Relaxed structures: P4/nmm AgLaOS(001) on P42/mnm SnO2(110)

5 cells of AgLaOS(001) on 4 of SnO2(110), with [2-10] along [1-12]; the film is strained by +4.9% and +0.0% in the plane and −2.8% along its normal. The learned potential PET-MAD placed the film on the substrate, for up to three pairs of terminations. DFT then relaxed up to 6 Å on each side of the interface, with the rest of the substrate held and the rest of the film rigid, and the same atoms of each slab alone.

The interface (20 Ag, 20 La, 116 O, 20 S and 48 Sn atoms), relaxed in r2SCAN+rVV10:
224
Lattice="6.4097 6.7203 0 -6.4097 6.7203 0 0 0 51.2" pbc="T T F"
O -0.001 0 6.592
O -3.206 6.721 6.592
O -0.001 6.721 6.592
O 3.204 6.721 6.592
O -1.602 2.111 7.765
O 1.602 2.111 7.765
O -1.603 4.6 7.763
O 1.602 4.6 7.763
Sn -4.808 6.716 7.758
Sn -1.603 6.716 7.758
Sn 1.602 6.716 7.758
Sn 4.807 6.716 7.758
O -1.602 8.831 7.765
O 1.602 8.831 7.765
O -1.603 11.32 7.763
O 1.602 11.32 7.763
Sn -0.001 3.356 8.028
Sn -3.206 10.076 8.028
Sn -0.001 10.076 8.028
Sn 3.204 10.076 8.028
O -3.203 6.716 9.205
O 0.001 6.716 9.205
O 3.206 6.716 9.205
O 0.001 13.437 9.205
O -0.001 3.359 10.021
O 3.204 3.359 10.021
O 0 10.08 10.021
O 3.204 10.08 10.021
Sn -1.603 3.358 11.341
Sn 1.602 3.358 11.341
O -4.807 5.403 11.3
O -1.602 5.403 11.3
O 1.602 5.403 11.3
O 4.807 5.403 11.3
Sn -3.205 6.718 11.252
Sn 0 6.718 11.252
Sn 3.205 6.718 11.252
O -4.807 8.033 11.298
O -1.602 8.033 11.298
O 1.602 8.033 11.298
O 4.807 8.033 11.298
Sn -1.603 10.078 11.341
Sn 1.602 10.078 11.341
Sn 0 13.438 11.252
O -3.205 3.36 12.598
O 0 3.36 12.598
O 3.205 3.36 12.598
O 0 10.08 12.598
O 0 0 13.345
O -3.205 6.72 13.345
O 0 6.72 13.345
O 3.205 6.72 13.345
O -1.602 2.054 14.652
O 1.602 2.054 14.652
Sn -3.205 3.36 14.652
Sn 0 3.36 14.652
Sn 3.205 3.36 14.652
O -1.602 4.666 14.652
O 1.602 4.666 14.652
Sn -4.807 6.72 14.652
Sn -1.602 6.72 14.652
Sn 1.602 6.72 14.652
Sn 4.807 6.72 14.652
O -1.602 8.774 14.652
O 1.602 8.774 14.652
Sn 0 10.08 14.652
O -1.602 11.386 14.652
O 1.602 11.386 14.652
O 0 0 15.958
O -3.205 6.72 15.958
O 0 6.72 15.958
O 3.205 6.72 15.958
O -3.205 3.36 16.706
O 0 3.36 16.706
O 3.205 3.36 16.706
O 0 10.08 16.706
Sn 0 0 18.012
Sn -1.602 3.36 18.012
Sn 1.602 3.36 18.012
O -4.807 5.414 18.012
O -1.602 5.414 18.012
O 1.602 5.414 18.012
O 4.807 5.414 18.012
Sn -3.205 6.72 18.012
Sn 0 6.72 18.012
Sn 3.205 6.72 18.012
O -4.807 8.026 18.012
O -1.602 8.026 18.012
O 1.602 8.026 18.012
O 4.807 8.026 18.012
Sn -1.602 10.08 18.012
Sn 1.602 10.08 18.012
O -3.205 3.36 19.318
O 0 3.36 19.318
O 3.205 3.36 19.318
O 0 10.08 19.318
O 0 0 20.066
O -3.205 6.72 20.066
O 0 6.72 20.066
O 3.205 6.72 20.066
Sn -4.807 6.721 21.348
Sn -1.607 6.722 21.34
Sn 1.602 6.721 21.327
Sn 4.812 6.72 21.339
O -1.602 2.048 21.383
O 1.602 2.046 21.374
Sn 0.003 3.361 21.382
Sn 3.204 3.36 21.404
O -1.603 4.673 21.384
O 1.603 4.674 21.374
O -1.602 8.768 21.384
O 1.601 8.768 21.374
Sn 0 10.082 21.403
Sn 3.201 10.081 21.382
O -1.604 11.394 21.384
O 1.603 11.396 21.374
O -3.206 6.733 22.683
O 0.004 6.725 22.658
O 3.201 6.72 22.658
O 0 13.432 22.682
O 0.013 3.357 23.433
O 3.192 10.085 23.432
O 3.196 3.357 23.462
O 0.008 10.087 23.461
Sn -3.203 6.747 24.7
Sn 0.004 6.727 24.654
Sn 3.202 6.721 24.653
Sn -0.002 13.419 24.697
Sn -1.602 3.363 24.758
Sn -1.603 10.083 24.85
Sn 1.578 3.365 24.862
O -4.786 5.453 24.923
O -1.603 5.463 24.866
O 1.601 5.459 24.899
O 4.79 5.453 24.921
O -4.83 7.993 24.928
O -1.585 7.994 24.919
O 1.605 7.988 24.9
O 4.809 7.984 24.869
Sn 1.626 10.082 24.859
O -3.147 3.31 26.063
O -0.059 3.422 26.064
O -3.219 10.054 26.061
O 0.013 10.114 26.056
Ag -0.988 4.836 27.651
Ag 4.201 8.654 27.673
Ag -4.798 6.769 27.954
Ag 2.811 4.063 28.088
Ag 0.388 9.469 28.107
S -0.451 0.767 28.907
S -2.733 6.031 28.885
S 0.913 4.838 29.262
S 2.293 8.7 29.273
S -1.607 10.133 29.336
La -1.608 3.41 30.75
La 3.518 6.112 30.727
La -0.321 7.427 30.727
La -4.161 8.808 30.754
La 0.944 11.455 30.754
O 0.319 2.727 31.944
O -3.533 4.095 31.943
O 2.874 4.085 31.935
O -0.984 5.428 31.915
O -4.811 6.77 31.852
O -2.257 8.093 31.95
O 4.18 8.112 31.917
O 0.321 9.456 31.936
O 1.598 6.769 31.974
O -0.958 12.166 31.953
La -0.325 0.722 33.11
La 0.957 4.754 33.11
La -2.889 6.098 33.11
La 2.238 8.786 33.11
La -1.607 10.13 33.11
S -1.606 3.408 34.618
S 3.522 6.096 34.618
S -0.324 7.441 34.618
S -4.17 8.785 34.618
S 0.958 11.473 34.618
Ag 0.313 2.737 36.313
Ag -3.533 4.081 36.313
Ag 2.881 4.081 36.295
Ag -0.965 5.425 36.295
Ag -4.811 6.769 36.295
Ag 1.595 6.769 36.313
Ag -2.251 8.114 36.313
Ag 4.163 8.114 36.295
Ag 0.317 9.457 36.295
Ag -0.969 12.146 36.313
S -0.323 0.719 37.99
S 0.959 4.751 37.99
S -2.886 6.096 37.99
S 2.241 8.784 37.99
S -1.604 10.128 37.99
La -1.607 3.409 39.505
La 3.521 6.097 39.505
La -0.325 7.441 39.505
La -4.171 8.785 39.505
La 0.957 11.473 39.505
O 0.317 2.737 40.724
O -3.528 4.081 40.724
O 2.881 4.082 40.671
O -0.965 5.426 40.671
O -4.811 6.77 40.671
O 1.599 6.769 40.724
O -2.246 8.114 40.724
O 4.163 8.114 40.671
O 0.317 9.458 40.671
O -0.964 12.146 40.724
La -0.328 0.721 41.848
La 0.954 4.753 41.848
La -2.892 6.097 41.848
La 2.236 8.785 41.848
La -1.61 10.129 41.848
S -1.603 3.418 43.468
S 3.525 6.106 43.468
S -0.321 7.45 43.468
S -4.167 8.794 43.468
S 0.961 11.482 43.468
Ag 0.308 2.71 44.637
Ag -3.538 4.054 44.637
Ag 1.59 6.742 44.637
Ag -2.256 8.086 44.637
Ag -0.974 12.118 44.637

The strained slab of P4/nmm AgLaOS(001) alone (20 Ag, 20 La, 20 O and 20 S atoms), relaxed in r2SCAN+rVV10:
80
Lattice="6.4097 6.7203 0 -6.4097 6.7203 0 0 0 30.24" pbc="T T F"
Ag -1.117 4.84 6.712
Ag 4.322 8.66 6.723
Ag 2.798 4.028 6.921
Ag 0.39 9.501 6.924
Ag -4.798 6.765 7.018
S -0.357 0.859 7.973
S 0.882 4.786 8.043
S -2.829 5.953 7.973
S 2.319 8.761 8.034
S -1.609 10.13 7.976
La 3.523 6.118 9.596
La -0.335 7.423 9.596
La -4.184 8.806 9.641
La 0.963 11.459 9.64
La -1.611 3.412 9.662
O 2.883 4.092 10.783
O -0.97 5.435 10.805
O -4.814 6.771 10.775
O 1.596 6.771 10.807
O -2.249 8.109 10.812
O 4.161 8.108 10.802
O 0.309 9.451 10.781
O -0.968 12.153 10.812
O 0.323 2.74 10.861
O -3.541 4.082 10.86
La -0.328 0.723 11.995
La 0.954 4.756 11.995
La -2.892 6.1 11.995
La 2.236 8.788 11.995
La -1.61 10.132 11.995
S -1.608 3.41 13.503
S 3.52 6.098 13.503
S -0.326 7.442 13.503
S -4.172 8.786 13.503
S 0.956 11.474 13.503
Ag 0.311 2.739 15.198
Ag -3.535 4.083 15.198
Ag 2.879 4.083 15.18
Ag -0.967 5.427 15.18
Ag -4.813 6.771 15.18
Ag 1.593 6.771 15.198
Ag -2.253 8.115 15.198
Ag 4.161 8.115 15.18
Ag 0.315 9.459 15.18
Ag -0.971 12.147 15.198
S -0.325 0.721 16.875
S 0.957 4.753 16.875
S -2.889 6.097 16.875
S 2.239 8.785 16.875
S -1.607 10.129 16.875
La -1.609 3.41 18.39
La 3.518 6.099 18.39
La -0.328 7.443 18.39
La -4.173 8.787 18.39
La 0.954 11.475 18.39
O 0.315 2.739 19.608
O -3.531 4.083 19.608
O 2.878 4.083 19.555
O -0.967 5.427 19.555
O -4.813 6.771 19.555
O 1.597 6.771 19.608
O -2.249 8.115 19.608
O 4.16 8.115 19.555
O 0.315 9.459 19.555
O -0.967 12.147 19.608
La -0.33 0.722 20.733
La 0.952 4.754 20.733
La -2.894 6.098 20.733
La 2.234 8.786 20.733
La -1.612 10.13 20.733
S -1.605 3.419 22.352
S 3.522 6.107 22.352
S -0.324 7.451 22.352
S -4.169 8.795 22.352
S 0.958 11.483 22.352
Ag 0.306 2.711 23.521
Ag -3.54 4.055 23.521
Ag 1.588 6.743 23.521
Ag -2.258 8.087 23.521
Ag -0.976 12.119 23.521
